Relaxed structures from a DFT study of an O vacancy near the interface of amorphous SiO2 on amorphous InGaZnO4 (model 2)

They can include metastable forms and reference structures, such as a clean host or a free molecule. Learned potentials proposed many of the starting structures, and made any amorphous part.

A periodic cell (Ga20In20O149Si35Zn20), relaxed in r2SCAN:
244
Lattice="11 0 0 0 11 0 0 0 26.7144" pbc="T T T"
O 6.983 1.45 0.148
In 8.391 5.789 0.091
In 10.991 9.032 0.074
Zn 9.024 1.157 0.237
O 3.521 9.058 0.151
O 7.246 3.95 0.53
Zn 10.716 3.518 0.619
O 6.697 6.91 0.738
O 6.791 9.488 0.907
Zn 5.892 0.178 0.985
O 9.74 10.543 0.995
Ga 2.536 10.523 1.108
Zn 2.659 7.566 1.24
O 9.726 7.806 1.298
Zn 2.344 2.551 1.725
O 3.951 6.243 1.693
O 4.22 0.058 1.79
O 9.532 2.407 1.796
O 1.438 9.176 1.817
O 1.007 4.072 2.019
O 9.065 5.324 2.091
O 1.607 0.85 2.16
In 8.483 9.231 2.266
Zn 10.696 6.548 2.354
Zn 10.542 0.725 2.467
In 7.88 3.435 2.581
In 5.711 6.665 2.592
O 1.479 6.832 2.932
O 3.526 3.33 2.958
In 2.827 5.245 3.189
O 6.587 2.004 3.366
O 7.458 7.639 3.445
Ga 4.548 10.265 3.454
O 8.92 10.83 3.532
O 6.739 5.07 3.64
Ga 1.615 8.58 3.642
O 3.518 8.762 3.718
In 0.045 3.595 3.794
Ga 8.477 5.981 3.831
O 6.346 10.195 3.754
Zn 4.801 2.4 4.021
Zn 1.89 0.803 4.246
O 0.153 1.629 4.281
Ga 7.344 0.668 4.431
O 9.127 4.057 4.396
O 4.424 6.264 4.426
O 10.058 6.725 4.411
O 3.825 0.628 4.481
O 0.883 9.998 4.617
O 1.523 4.641 5.063
Zn 6.89 8.677 5.104
Zn 10.048 0.043 5.178
Ga 5.724 5.152 5.329
Ga 3.709 7.719 5.471
O 1.778 7.768 5.537
O 4.553 3.657 5.589
O 8.615 1.327 5.659
O 5.041 9.009 5.955
O 8.364 9.509 6.036
Ga 2.751 3.647 6.119
In 0.224 6.35 6.114
O 6.648 6.73 6.135
O 6.156 0.968 6.233
O 2.404 1.823 6.358
In 9.008 3.239 6.399
O 7.024 4.227 6.403
In 4.296 0.037 6.474
Ga 1.063 9.469 6.466
O 0.01 10.983 6.94
O 9.535 5.3 7.103
O 3.971 6.716 7.064
O 2.687 9.839 7.235
Zn 7.848 0.419 7.303
Zn 6.114 2.705 7.257
Ga 7.723 5.785 7.343
Ga 0.893 1.496 7.428
O 10.855 3.001 7.414
O 10.834 8.317 7.441
Zn 5.597 7.768 7.5
Ga 8.991 8.829 7.594
O 2.77 4.153 7.879
O 8.001 2.318 8.13
O 1.027 6.098 8.17
Ga 2.943 5.977 8.376
O 8.175 7.373 8.401
O 4.331 0.589 8.525
Zn 10.918 4.533 8.6
Zn 3.342 2.481 8.706
O 8.387 10.188 8.701
O 5.259 3.065 8.962
O 5.463 8.807 9.034
O 1.668 1.524 9.133
O 7.183 5.187 9.079
In 3.514 9.623 9.145
Ga 0.61 7.814 9.218
O 2.525 7.715 9.538
Ga 8.521 2.711 9.83
O 4.149 5.749 9.822
Ga 5.626 4.637 9.921
Ga 8.666 6.162 9.875
O 0.452 9.58 10.036
Zn 9.754 10.544 9.993
O 9.499 4.365 10.153
In 5.203 1.148 10.314
O 9.872 1.504 10.256
O 10.299 7.059 10.253
Ga 0.61 2.004 10.541
In 6.817 8.745 10.605
O 1.105 3.784 10.881
O 7.182 2.09 10.994
O 3.467 10.595 10.997
Ga 3.69 7.07 11.16
O 4.112 2.725 11.258
O 7.883 6.946 11.363
O 6.043 10.602 11.446
O 8.636 9.683 11.477
Ga 2.764 3.859 11.726
In 1.546 10.131 11.72
O 6.033 4.788 11.75
O 5.205 7.959 11.795
Zn 10.633 4.714 11.863
O 0.938 1.146 12.12
In 9.668 7.98 12.246
O 3.013 5.659 12.251
O 2.631 8.254 12.262
In 7.677 0.479 12.364
Zn 5.81 3.063 12.368
In 4.359 9.65 12.792
O 10.765 6.301 12.863
In 7.353 5.768 13.144
Zn 1.459 7.022 13.188
O 0.271 9.111 13.3
O 2.56 3.458 13.512
O 6.213 1.732 13.561
O 10.223 3.535 13.577
O 9.092 0.703 13.741
O 2.452 10.498 13.754
In 0.87 2.172 13.912
O 8.304 7.625 13.907
In 3.555 5.125 14.259
O 5.495 10.401 14.334
O 5.451 6.15 14.379
Si 1.155 9.872 14.465
Si 9.104 4.217 14.575
Si 5.58 0.92 14.832
O 0.207 0.083 15.023
Si 9.558 0.054 15.115
O 2.192 6.487 15.078
O 4.146 1.561 15.256
O 8.11 3.154 15.316
Si 8.248 8.167 15.42
O 8.926 9.62 15.447
O 4.097 8.168 15.504
Si 5.392 7.193 15.655
O 1.51 8.92 15.713
O 1.597 2.465 15.758
O 9.844 4.976 15.838
O 6.684 8.099 15.863
Si 2.593 7.767 16.012
O 6.605 1.144 16.089
Si 3.132 2.44 16.136
O 3.858 4.005 16.154
O 9.248 1.01 16.368
Si 7.958 1.971 16.425
O 9.02 7.311 16.542
O 5.102 6.216 16.924
Si 9.406 5.868 17.13
Si 4.634 4.76 17.425
O 2.637 7.566 17.602
O 3.158 1.999 17.68
O 8.018 2.544 17.933
O 5.887 3.895 17.885
O 8.152 5.196 17.912
O 10.562 6.107 18.23
O 0.747 0.819 18.42
Si 7.385 3.904 18.508
O 3.617 4.879 18.647
Si 2.016 1.81 18.799
Si 2.611 7.95 19.174
O 1.398 3.222 19.288
O 9.872 9.804 19.271
O 3.013 9.489 19.447
Si 10.864 0.079 19.576
O 1.153 7.56 19.728
Si 10.888 6.563 19.755
O 2.894 1.112 19.975
O 3.659 7.074 20.022
O 7.383 3.885 20.121
Si 3.814 5.481 20.148
O 9.937 1.162 20.371
O 9.729 7.457 20.47
Si 2.572 10.629 20.522
O 0.177 5.193 20.587
Si 9.311 9.016 20.622
O 0.975 10.521 20.629
Si 1.293 4.015 20.696
O 5.285 5.268 20.7
O 7.718 9.068 20.981
O 2.701 4.747 21.053
Si 6.503 4.462 21.361
Si 9.404 0.616 21.811
O 1.019 2.88 21.814
O 7.781 0.559 21.911
O 9.839 10.007 21.854
O 3.209 10.498 21.973
O 5.862 3.268 22.239
Si 7.253 10.03 22.235
O 7.353 5.479 22.251
O 5.662 9.889 22.327
O 10.046 1.547 22.959
Si 4.409 10.624 23.022
Si 0.475 2.282 23.202
O 4.883 1.12 23.384
O 9.621 4.99 23.414
O 8.814 7.41 23.375
Si 8.262 5.884 23.524
Si 5.309 2.651 23.609
O 7.853 9.746 23.723
O 1.39 1.225 24.042
O 3.952 3.379 24.184
O 0.485 3.496 24.253
O 0.937 6.023 24.286
Si 8.874 8.671 24.393
O 3.888 9.931 24.376
Si 10.779 4.908 24.512
O 6.464 2.838 24.744
O 3.214 7.365 24.806
O 10.314 9.169 24.848
O 7.549 5.641 24.924
Si 2.056 6.389 25.397
O 5.58 8.337 25.45
Si 3.998 8.674 25.375
Si 1.208 1.276 25.668
Si 3.464 3.536 25.718
O 8.158 8.187 25.798
O 2.756 4.973 25.916
O 10.231 4.924 26.06
O 10.787 1.839 26.204
O 2.383 2.373 26.261
O 1.534 10.815 26.269
Si 6.372 2.913 26.367
Si 6.732 8.258 26.549
O 1.301 7.158 26.601
O 4.766 3.187 26.665

A periodic cell (Ga20In20O149Si35Zn20, charge +2), relaxed in r2SCAN:
244
Lattice="11 0 0 0 11 0 0 0 26.7144" pbc="T T T"
In 10.982 9.022 0.03
In 8.412 5.87 0.134
O 3.469 9.064 0.066
Zn 9.021 1.163 0.236
O 6.992 1.503 0.182
Zn 10.72 3.53 0.61
O 7.219 4.008 0.584
O 6.636 6.944 0.728
Zn 5.87 0.21 0.923
O 6.742 9.507 0.905
O 9.727 10.527 0.98
Ga 2.532 10.494 1.079
Zn 2.672 7.549 1.192
O 9.701 7.767 1.238
Zn 2.361 2.517 1.718
O 3.929 6.225 1.715
O 4.221 0.019 1.768
O 9.569 2.407 1.834
O 1.462 9.136 1.813
O 1.034 4.049 2.017
O 9.088 5.325 2.111
O 1.617 0.814 2.155
In 8.459 9.208 2.212
Zn 10.701 6.575 2.35
Zn 10.567 0.681 2.43
In 7.887 3.434 2.57
In 5.702 6.646 2.592
O 3.494 3.269 3.029
O 1.467 6.802 2.982
In 2.806 5.201 3.175
O 6.617 1.98 3.365
O 7.46 7.627 3.434
Ga 4.577 10.224 3.421
O 8.952 10.762 3.528
O 6.749 5.056 3.649
Ga 1.689 8.555 3.625
In 0.027 3.527 3.748
O 3.589 8.698 3.715
Ga 8.489 5.981 3.829
O 6.365 10.157 3.789
Zn 4.831 2.346 4.012
Zn 1.932 0.776 4.219
O 0.173 1.576 4.279
Ga 7.393 0.628 4.377
O 9.142 4.053 4.397
O 10.045 6.766 4.425
O 3.868 0.574 4.471
O 4.428 6.191 4.465
O 0.966 9.954 4.63
Zn 10.094 0.033 5.137
O 1.538 4.576 5.078
Zn 6.906 8.656 5.103
Ga 5.749 5.098 5.326
Ga 3.759 7.642 5.501
O 8.619 1.288 5.638
O 4.605 3.573 5.632
O 1.858 7.724 5.578
In 0.303 6.288 6.02
O 5.039 8.951 6.013
Ga 2.777 3.532 6.093
O 6.697 6.734 6.11
O 8.308 9.551 6.121
O 6.153 0.939 6.273
O 2.395 1.712 6.306
In 8.988 3.197 6.364
O 7.051 4.222 6.436
In 4.297 0.011 6.478
Ga 1.136 9.428 6.46
O 10.976 10.888 6.93
O 9.595 5.294 7.046
Zn 6.097 2.677 7.226
O 4.047 6.604 7.155
Zn 7.834 0.366 7.268
O 10.854 2.953 7.314
Ga 7.811 5.822 7.271
O 2.712 9.824 7.313
Ga 0.861 1.43 7.361
O 10.93 8.263 7.445
Zn 5.644 7.718 7.506
Ga 9.144 8.859 7.554
O 2.811 3.977 7.881
O 8.036 2.252 8.159
O 1.117 6.043 8.163
Ga 2.979 5.777 8.364
O 8.347 7.409 8.379
Zn 10.911 4.495 8.453
O 4.434 0.536 8.587
Zn 3.31 2.302 8.802
O 8.466 10.147 8.785
O 5.359 3.026 9.01
O 7.17 5.356 9.003
O 1.567 1.413 9.063
O 5.532 8.699 9.085
Ga 0.715 7.737 9.185
In 3.628 9.601 9.171
O 2.641 7.653 9.655
Ga 8.612 2.698 9.831
Ga 5.737 4.623 9.824
Ga 8.735 6.17 9.822
O 9.54 4.39 10.017
O 3.965 5.379 10.023
O 0.523 9.473 10.006
Zn 9.957 10.63 9.969
In 7.207 9 10.235
In 5.385 1.236 10.332
O 9.974 1.55 10.344
O 10.487 6.875 10.287
Ga 0.739 2.089 10.543
O 3.596 2.312 10.898
O 1.294 3.854 10.896
O 7.292 2.141 11.089
O 3.563 10.489 11.077
O 7.983 7.183 11.202
Ga 3.175 4.107 11.331
Ga 3.567 7.066 11.261
Zn 0.075 5.252 11.403
O 6.216 10.566 11.389
O 8.871 9.791 11.522
O 6.149 4.795 11.598
In 1.588 10.057 11.69
O 5.251 7.716 11.844
O 1.146 1.114 12.026
O 2.775 5.702 12.333
In 7.835 0.497 12.399
In 9.7 8.027 12.352
O 2.723 8.318 12.45
Zn 6.25 3.285 12.712
In 4.56 9.546 12.697
In 6.727 6.429 12.76
O 10.817 6.367 12.918
O 4.136 3.512 12.992
In 2.776 1.773 13.104
O 0.353 9.241 13.316
Zn 1.469 7.136 13.417
O 6.323 1.645 13.635
O 7.903 4.642 13.681
O 2.485 10.728 13.821
O 9.076 0.821 13.928
O 8.215 7.543 13.887
In 3.502 5.04 14.258
O 5.486 10.327 14.324
O 5.357 6.235 14.437
Si 1.186 10.024 14.525
O 2.184 3.113 14.703
Si 5.63 0.824 14.865
Si 8.568 4.217 15.018
Si 9.587 0.038 15.219
O 4.16 1.522 15.178
O 2.247 6.461 15.174
O 0.206 0.061 15.255
O 8.989 9.529 15.32
Si 8.222 8.129 15.406
O 1.6 8.931 15.635
O 7.917 2.983 15.709
O 4.115 8.194 15.73
Si 5.39 7.212 15.765
Si 3.167 2.617 15.882
O 9.701 4.921 15.878
O 6.673 8.155 15.864
Si 2.597 7.768 16.108
O 4.067 3.993 16.197
O 6.472 0.949 16.259
O 8.924 7.223 16.549
O 9.111 0.784 16.574
Si 7.822 1.702 16.741
O 5.267 6.188 17.02
O 2.451 2.083 17.172
Si 9.364 5.848 17.244
Si 4.731 4.752 17.512
O 2.505 7.555 17.688
O 5.914 3.838 18.048
O 8.207 5.01 17.996
O 7.899 2.317 18.221
O 0.456 0.827 18.342
O 10.546 6.139 18.274
Si 1.731 1.818 18.585
O 3.606 4.854 18.632
Si 7.396 3.78 18.695
O 1.242 3.214 19.23
Si 2.552 7.927 19.27
O 9.806 9.751 19.313
O 2.841 1.092 19.517
O 2.994 9.451 19.527
Si 10.732 0.075 19.589
Si 10.845 6.552 19.84
O 1.1 7.555 19.854
O 3.607 7.011 20.063
Si 3.765 5.417 20.164
O 7.424 3.879 20.288
O 9.808 1.143 20.393
Si 2.554 10.751 20.395
O 9.652 7.417 20.519
O 0.111 5.152 20.619
O 0.958 10.651 20.575
Si 1.211 3.952 20.678
O 5.236 5.179 20.708
Si 9.246 8.983 20.675
O 2.637 4.652 21.013
O 7.654 9.044 21.011
Si 6.443 4.438 21.463
Si 9.324 0.593 21.848
O 0.962 2.792 21.773
O 3.245 10.899 21.825
O 7.704 0.539 21.933
O 9.803 9.992 21.873
Si 7.158 10.017 22.243
O 5.807 3.205 22.284
O 5.565 9.891 22.278
O 7.214 5.496 22.367
O 9.988 1.517 22.985
Si 4.343 10.676 22.977
Si 0.425 2.247 23.194
O 9.547 4.994 23.429
O 8.761 7.418 23.391
O 4.93 1.061 23.569
Si 8.2 5.9 23.582
Si 5.297 2.623 23.684
O 7.763 9.74 23.728
O 1.354 1.212 24.046
O 3.923 3.347 24.215
O 0.436 3.488 24.209
O 3.708 9.832 24.194
O 0.896 6.005 24.278
Si 8.812 8.691 24.393
Si 10.73 4.895 24.502
O 6.458 2.904 24.791
O 3.207 7.294 24.796
O 10.256 9.198 24.829
O 7.529 5.678 25.003
Si 3.937 8.665 25.286
Si 2.021 6.354 25.386
O 5.539 8.419 25.401
Si 1.176 1.263 25.669
Si 3.436 3.517 25.744
O 8.109 8.227 25.81
O 2.698 4.939 25.937
O 10.209 4.914 26.06
O 10.764 1.846 26.209
O 2.367 2.337 26.28
O 1.479 10.797 26.272
Si 6.36 2.968 26.41
Si 6.665 8.288 26.527
O 1.281 7.149 26.59
O 4.74 3.193 26.705

A periodic cell (Ga20In20O149Si35Zn20, charge +2), relaxed in r2SCAN:
244
Lattice="11 0 0 0 11 0 0 0 26.7144" pbc="T T T"
In 8.388 5.769 0.008
In 0.028 9.055 0.048
Zn 9.047 1.18 0.212
O 7.013 1.452 0.176
O 3.588 9.044 0.201
O 7.265 3.949 0.506
Zn 10.761 3.542 0.56
O 6.692 6.875 0.707
Zn 5.91 0.123 0.89
O 6.848 9.463 0.878
O 9.771 10.573 0.969
Ga 2.585 10.525 1.103
Zn 2.688 7.569 1.25
O 9.788 7.86 1.3
Zn 2.384 2.561 1.681
O 3.968 6.219 1.68
O 4.274 0.082 1.774
O 9.6 2.445 1.782
O 1.483 9.194 1.828
O 1.069 4.113 1.958
O 9.103 5.363 2.026
O 1.668 0.859 2.151
In 8.534 9.244 2.239
Zn 10.761 6.578 2.289
Zn 10.618 0.735 2.395
In 7.929 3.47 2.527
In 5.728 6.682 2.555
O 1.513 6.853 2.972
O 3.453 3.279 3.07
In 2.838 5.24 3.154
O 6.657 2.04 3.357
O 7.476 7.66 3.417
Ga 4.617 10.26 3.419
O 8.996 10.825 3.518
O 6.782 5.093 3.593
Ga 1.695 8.618 3.634
In 0.074 3.593 3.691
Ga 8.529 6.027 3.749
O 3.61 8.743 3.698
O 6.413 10.19 3.747
Zn 4.853 2.357 3.938
Zn 1.969 0.857 4.227
O 0.181 1.644 4.221
Ga 7.436 0.668 4.335
O 9.185 4.105 4.327
O 4.454 6.242 4.409
O 10.076 6.808 4.369
O 3.924 0.603 4.477
O 1.016 10.031 4.648
O 1.542 4.65 5.045
Zn 10.165 0.094 5.109
Zn 6.926 8.674 5.087
Ga 5.797 5.188 5.262
Ga 3.776 7.686 5.454
O 8.664 1.353 5.61
O 4.637 3.651 5.574
O 1.873 7.798 5.562
Ga 2.782 3.579 6.016
In 0.301 6.389 6.003
O 5.077 8.978 5.987
O 6.677 6.752 6.109
O 8.351 9.584 6.059
O 6.186 0.97 6.216
O 2.358 1.778 6.166
In 9.056 3.259 6.292
O 7.14 4.254 6.335
Ga 1.19 9.501 6.496
In 4.339 10.994 6.478
Zn 5.987 2.801 6.908
O 0.014 10.954 6.917
O 9.635 5.319 7.001
O 4.026 6.644 7.068
Zn 7.897 0.362 7.151
Ga 0.925 1.481 7.346
Ga 7.814 5.827 7.256
O 10.819 2.95 7.401
O 10.94 8.319 7.421
O 2.76 9.886 7.389
Zn 5.596 7.737 7.521
Ga 9.147 8.891 7.523
O 2.742 4 7.804
O 7.932 2.178 8.232
O 1.171 6.165 8.206
Ga 3.01 5.77 8.28
O 8.34 7.418 8.269
Zn 0.037 4.573 8.408
O 4.581 0.606 8.557
O 5.367 3.245 8.739
O 8.397 10.17 8.721
Zn 3.488 2.424 8.825
O 1.816 1.401 8.961
O 7.173 5.343 9.005
O 5.447 8.687 9.117
Ga 0.697 7.836 9.218
In 3.679 9.813 9.332
In 6.279 1.48 9.504
Ga 8.848 2.802 9.754
Ga 8.698 6.262 9.753
O 2.554 7.987 9.835
O 9.612 4.506 9.921
Ga 5.649 4.705 9.871
O 3.961 5.646 9.885
O 10.15 1.562 9.99
O 0.406 9.56 9.99
Zn 9.829 10.664 10
In 7.09 9.133 10.236
O 10.41 6.987 10.291
Ga 0.866 2.034 10.37
O 3.808 2.58 10.783
O 1.205 3.836 10.786
O 7.607 2.271 11.004
O 6.161 10.957 10.968
O 7.821 7.232 11.083
Ga 3.525 7.1 11.214
Zn 10.902 5.157 11.398
O 3.536 10.447 11.428
Ga 2.938 3.97 11.543
O 8.691 9.844 11.486
O 5.81 4.72 11.672
In 1.483 9.928 11.71
O 1.071 0.984 11.827
Zn 4.482 1.131 11.818
O 5.078 7.881 12.001
O 2.879 5.675 12.32
In 9.534 7.997 12.271
In 7.603 0.674 12.368
In 6.477 6.392 12.551
O 2.506 8.22 12.614
O 10.661 6.299 12.872
O 0.067 9.213 13.222
O 5.724 1.572 13.252
O 2.892 3.245 13.319
In 4.154 9.347 13.288
Zn 1.343 6.868 13.408
In 1.414 1.802 13.643
O 8.02 7.217 13.714
O 10.776 3.039 13.968
O 2.037 10.758 14.009
O 8.441 0.071 14.072
In 3.541 4.932 14.264
O 5.324 6.017 14.426
Si 0.8 9.847 14.549
O 5.306 10.401 14.567
Si 5.427 1.004 14.756
O 2.192 6.282 15.166
O 3.949 1.561 15.302
Si 8.182 7.501 15.304
Si 9.144 10.418 15.333
O 10.749 10.785 15.332
O 4.029 8.094 15.447
O 9.112 8.799 15.423
O 1.393 8.693 15.503
Si 10.68 3.089 15.561
O 6.604 1.576 15.742
Si 5.286 7.048 15.703
O 1.381 2.478 15.801
O 6.682 7.786 15.89
O 9.319 2.321 16.027
Si 2.508 7.653 15.996
O 8.851 6.283 16.097
Si 2.975 2.407 16.261
O 3.693 3.93 16.278
O 10.696 4.466 16.405
Si 7.999 1.513 16.608
O 8.475 10.976 16.696
O 4.84 6.169 16.974
Si 9.633 5.41 17.209
Si 4.627 4.654 17.479
O 6.04 3.948 17.632
O 2.517 7.635 17.584
O 2.975 1.846 17.734
O 8.558 4.55 18.032
O 7.711 2.071 18.093
O 10.409 6.357 18.251
O 0.602 0.819 18.516
Si 7.367 3.587 18.514
O 3.784 4.611 18.819
Si 1.89 1.762 18.927
Si 2.559 7.937 19.181
O 1.348 3.229 19.312
O 9.76 9.788 19.369
O 2.972 9.463 19.501
Si 10.754 0.045 19.683
Si 10.813 6.619 19.805
O 1.13 7.544 19.791
O 3.651 6.997 19.878
O 2.784 1.08 20.083
O 7.128 3.747 20.083
Si 3.8 5.44 20.228
O 9.864 1.151 20.484
O 0.068 5.184 20.529
O 9.695 7.474 20.603
Si 2.495 10.571 20.597
Si 1.205 4.042 20.716
Si 9.232 9.015 20.74
O 0.898 10.453 20.676
O 5.214 5.335 20.936
O 2.592 4.805 21.08
O 7.644 9.067 21.085
Si 6.448 4.417 21.393
O 0.93 2.898 21.821
Si 9.339 0.619 21.936
O 9.777 10.011 21.96
O 3.133 10.424 22.04
O 7.719 0.559 22.051
O 7.469 5.37 22.162
O 5.834 3.225 22.278
Si 7.188 10.024 22.344
O 5.6 9.884 22.418
O 10.012 1.561 23.058
Si 4.332 10.613 23.082
Si 0.455 2.292 23.236
O 8.8 7.389 23.345
O 4.768 1.123 23.413
O 9.706 5.005 23.374
Si 8.306 5.837 23.461
Si 5.267 2.628 23.64
O 7.804 9.702 23.818
O 1.399 1.225 24.035
O 3.948 3.415 24.214
O 0.538 3.508 24.285
O 0.994 6.042 24.288
Si 8.878 8.623 24.393
Si 10.834 4.931 24.498
O 3.839 9.942 24.454
O 6.438 2.774 24.762
O 7.566 5.552 24.84
O 10.313 9.14 24.837
O 3.265 7.345 24.856
Si 2.086 6.389 25.427
O 5.62 8.363 25.431
Si 4.029 8.666 25.409
Si 1.236 1.263 25.662
Si 3.474 3.545 25.746
O 8.198 8.068 25.8
O 2.749 4.968 25.976
O 10.258 4.957 26.036
O 10.819 1.836 26.201
O 2.41 2.356 26.272
O 1.561 10.801 26.269
Si 6.374 2.897 26.376
Si 6.764 8.228 26.53
O 1.321 7.171 26.621
O 4.773 3.188 26.702

A periodic cell (Ga20In20O149Si35Zn20, charge +2), relaxed in r2SCAN:
244
Lattice="11 0 0 0 11 0 0 0 26.7144" pbc="T T T"
In 8.388 5.823 0.047
In 10.992 9.053 0.032
Zn 9.025 1.19 0.211
O 6.998 1.491 0.163
O 3.542 9.044 0.182
O 7.241 3.991 0.529
Zn 10.737 3.549 0.567
O 6.672 6.915 0.72
Zn 5.886 0.181 0.9
O 6.796 9.501 0.873
O 9.737 10.569 0.956
Ga 2.545 10.526 1.081
Zn 2.654 7.571 1.239
O 9.733 7.836 1.267
O 4.231 0.085 1.749
Zn 2.365 2.56 1.683
O 3.935 6.23 1.691
O 9.581 2.453 1.806
O 1.436 9.196 1.807
O 1.04 4.108 1.969
O 1.62 0.861 2.134
O 9.077 5.362 2.058
In 8.488 9.245 2.217
Zn 10.711 6.582 2.299
Zn 10.576 0.722 2.398
In 7.89 3.47 2.537
In 5.696 6.681 2.562
O 3.445 3.293 3.049
O 1.467 6.852 2.956
In 2.796 5.241 3.153
O 6.614 2.029 3.331
O 7.444 7.662 3.413
Ga 4.566 10.261 3.393
O 8.949 10.821 3.499
O 6.738 5.095 3.605
Ga 1.639 8.614 3.613
In 0.019 3.581 3.687
O 3.548 8.752 3.688
O 6.36 10.195 3.727
Ga 8.485 6.027 3.774
Zn 4.829 2.381 3.97
Zn 1.931 0.85 4.195
O 0.168 1.644 4.249
Ga 7.38 0.668 4.342
O 3.865 0.615 4.436
O 9.143 4.112 4.354
O 4.398 6.245 4.439
O 10.032 6.813 4.391
O 0.929 10.024 4.612
O 1.508 4.65 5.036
Zn 10.097 0.105 5.105
Zn 6.875 8.694 5.062
Ga 5.736 5.159 5.272
Ga 3.717 7.705 5.46
O 8.619 1.348 5.586
O 4.607 3.63 5.59
O 1.808 7.792 5.551
Ga 2.77 3.615 6.018
In 0.264 6.346 5.999
O 5.018 9.009 5.955
O 6.632 6.78 6.094
O 8.289 9.595 6.052
O 6.149 0.971 6.189
O 2.391 1.798 6.22
In 9.001 3.258 6.311
In 4.295 0.045 6.43
O 7.052 4.281 6.361
Ga 1.095 9.498 6.443
O 10.978 10.984 6.919
O 9.543 5.356 7.045
Zn 6.086 2.734 7.102
O 3.971 6.723 7.13
Zn 7.832 0.426 7.204
Ga 0.891 1.52 7.302
O 10.851 3.027 7.315
Ga 7.728 5.842 7.257
O 2.684 9.895 7.268
O 10.874 8.34 7.43
Zn 5.59 7.789 7.476
Ga 9.074 8.883 7.498
O 2.778 4.086 7.798
O 7.987 2.328 8.039
O 1.065 6.135 8.164
Ga 2.929 5.867 8.328
O 8.242 7.447 8.321
Zn 10.87 4.584 8.438
O 4.418 0.604 8.521
Zn 3.392 2.467 8.722
O 8.403 10.188 8.712
O 5.347 3.093 8.873
O 1.697 1.54 8.981
O 7.048 5.383 9.025
O 5.447 8.791 9.04
In 3.545 9.709 9.148
Ga 0.633 7.817 9.187
Ga 8.561 2.744 9.709
O 2.556 7.782 9.663
Ga 8.637 6.224 9.761
Ga 5.594 4.633 9.85
Zn 9.899 10.668 9.904
O 9.96 1.603 10.046
O 9.454 4.451 9.995
O 3.861 5.481 9.986
O 0.477 9.544 10.019
In 5.416 1.277 10.207
In 7.136 9.076 10.162
Ga 0.673 2.159 10.335
O 10.362 6.955 10.25
O 1.145 3.933 10.784
O 7.308 2.064 10.914
O 3.898 2.699 10.95
O 3.494 10.632 11.032
O 7.831 7.223 11.112
Ga 3.468 7.232 11.24
Ga 2.904 4.244 11.329
Zn 10.85 5.243 11.432
O 8.797 9.844 11.432
O 6.138 10.606 11.351
O 5.882 4.71 11.717
In 1.547 10.166 11.71
O 0.927 1.155 11.812
O 5.148 7.864 11.8
O 2.774 5.853 12.323
In 9.581 8.067 12.259
In 7.716 0.582 12.367
Zn 5.103 3.124 12.529
O 2.701 8.495 12.5
In 6.491 6.489 12.598
In 4.544 9.754 12.665
O 10.752 6.457 12.861
O 3.157 3.483 13.284
O 0.281 9.21 13.327
O 6.046 1.801 13.411
Zn 1.348 7.318 13.392
In 1.571 2.062 13.503
O 8.077 7.308 13.718
O 2.087 0.035 13.871
O 10.888 3.245 13.924
O 8.475 10.995 14.1
In 3.386 5.246 14.321
O 5.304 6.172 14.414
O 5.357 10.517 14.376
Si 0.977 10.078 14.563
Si 5.548 1.062 14.791
O 2.152 6.662 15.151
O 4.073 1.667 15.288
Si 8.309 7.548 15.313
O 10.827 10.934 15.286
Si 9.268 10.441 15.357
Si 10.751 3.155 15.518
O 9.274 8.822 15.462
O 1.476 2.562 15.693
O 4.196 8.219 15.676
O 1.685 9.137 15.655
Si 5.394 7.137 15.767
O 6.675 1.502 15.885
O 9.38 2.356 15.921
O 6.827 7.816 15.93
O 8.998 6.297 16.029
Si 2.641 7.931 16.086
Si 3.048 2.495 16.216
O 3.721 4.041 16.242
O 10.759 4.454 16.477
Si 8.127 1.534 16.639
O 8.646 0.012 16.735
O 5.051 6.158 16.997
Si 9.678 5.437 17.216
Si 4.673 4.679 17.488
O 2.978 1.934 17.686
O 6 3.835 17.735
O 2.538 7.686 17.654
O 8.498 4.654 17.973
O 7.894 2.13 18.115
O 10.433 6.373 18.28
O 0.616 0.866 18.488
Si 7.411 3.608 18.537
O 3.733 4.715 18.764
Si 1.901 1.818 18.889
Si 2.575 7.985 19.249
O 1.343 3.271 19.303
O 9.798 9.817 19.357
O 2.996 9.509 19.562
Si 10.767 0.096 19.663
Si 10.83 6.652 19.834
O 1.137 7.592 19.84
O 2.818 1.139 20.026
O 3.659 7.042 19.958
O 7.237 3.759 20.119
Si 3.807 5.467 20.213
O 9.854 1.191 20.452
O 0.092 5.22 20.561
O 9.695 7.508 20.608
Si 2.51 10.658 20.605
Si 1.222 4.066 20.721
Si 9.242 9.054 20.724
O 0.913 10.548 20.678
O 5.252 5.303 20.84
O 2.623 4.804 21.079
O 7.649 9.109 21.051
Si 6.468 4.416 21.389
O 0.942 2.916 21.818
Si 9.327 0.659 21.903
O 9.777 10.055 21.94
O 7.707 0.595 22.011
O 3.132 10.571 22.058
O 7.415 5.398 22.209
O 5.82 3.229 22.262
Si 7.176 10.061 22.308
O 5.585 9.917 22.378
O 9.992 1.6 23.03
Si 4.346 10.653 23.092
Si 0.439 2.315 23.226
O 8.764 7.42 23.348
O 9.662 5.025 23.391
O 4.837 1.13 23.494
Si 8.272 5.871 23.492
Si 5.281 2.661 23.651
O 7.786 9.744 23.785
O 1.37 1.244 24.031
O 3.938 3.424 24.205
O 0.506 3.525 24.28
O 0.959 6.052 24.279
Si 8.844 8.663 24.384
O 3.823 9.942 24.431
Si 10.799 4.944 24.506
O 6.451 2.866 24.763
O 3.233 7.351 24.833
O 10.287 9.166 24.822
O 7.553 5.609 24.886
Si 2.057 6.397 25.412
O 5.584 8.363 25.424
Si 3.996 8.671 25.393
Si 1.208 1.279 25.656
Si 3.454 3.555 25.737
O 8.16 8.138 25.797
O 2.726 4.978 25.96
O 10.238 4.969 26.049
O 10.793 1.851 26.204
O 2.389 2.368 26.265
O 1.529 10.812 26.252
Si 6.364 2.946 26.378
Si 6.726 8.261 26.528
O 1.292 7.177 26.607
O 4.755 3.206 26.693
